Relaxed structures: Im-3m Na(110) on F-43m ZnTe(110)

2 cells of Na(110) on 1 of ZnTe(110), with [001] along [1-10]; the film is strained by +2.9% and +2.9% in the plane and −2.1% along its normal. The learned potential PET-MAD placed the film on the substrate, for up to three pairs of terminations. DFT then relaxed up to 6 Å on each side of the interface, with the rest of the substrate held and the rest of the film rigid, and the same atoms of each slab alone.

The interface (8 Na, 9 Te and 9 Zn atoms), relaxed in r2SCAN+rVV10:
26
Lattice="4.303 0 0 0 6.0853 0 0 0 43.2" pbc="T T F"
Te 2.148 4.4 7.592
Zn 4.298 5.62 8.32
Zn 2.15 3.059 9.852
Te 4.3 1.528 9.957
Te 2.152 4.547 12.061
Zn 0.001 6.075 12.104
Te 0 1.521 14.227
Zn 2.151 3.043 14.227
Zn 0 0 16.378
Te 2.151 4.564 16.378
Te 0 1.521 18.53
Zn 2.151 3.043 18.53
Zn 4.302 0.006 20.687
Te 2.15 4.578 20.658
Zn 2.149 3.021 22.758
Te 4.3 1.505 22.859
Te 2.147 4.546 24.931
Zn 4.298 0.128 25.202
Na 4.298 2.94 26.339
Na 2.146 0.361 27.301
Na 2.142 3.555 29.856
Na 4.295 0.547 30.054
Na 2.142 0.538 32.941
Na 4.293 3.58 32.941
Na 4.294 0.542 35.832
Na 2.142 3.584 35.832

The slab of F-43m ZnTe(110) alone (9 Te and 9 Zn atoms), relaxed in r2SCAN+rVV10:
18
Lattice="4.303 0 0 0 6.0853 0 0 0 30.72" pbc="T T F"
Te 2.148 4.4 6.574
Zn 4.298 5.62 7.302
Zn 2.15 3.059 8.835
Te 4.3 1.528 8.939
Te 2.152 4.547 11.043
Zn 0.001 6.075 11.086
Te 0 1.521 13.209
Zn 2.151 3.043 13.209
Zn 0 0 15.36
Te 2.151 4.564 15.36
Te 0 1.521 17.512
Zn 2.151 3.043 17.512
Zn 0.003 6.072 19.637
Te 2.154 4.546 19.678
Te 0 1.529 21.779
Zn 2.151 3.059 21.887
Zn 4.302 5.619 23.418
Te 2.152 4.403 24.146

The strained slab of Im-3m Na(110) alone (8 Na atoms), relaxed in r2SCAN+rVV10:
8
Lattice="4.303 0 0 0 6.0853 0 0 0 22.4" pbc="T T F"
Na 2.156 0.56 6.881
Na 4.302 3.606 6.887
Na 4.301 0.543 9.723
Na 2.14 3.589 9.733
Na 2.141 0.537 12.627
Na 4.293 3.579 12.627
Na 4.293 0.541 15.519
Na 2.142 3.583 15.519
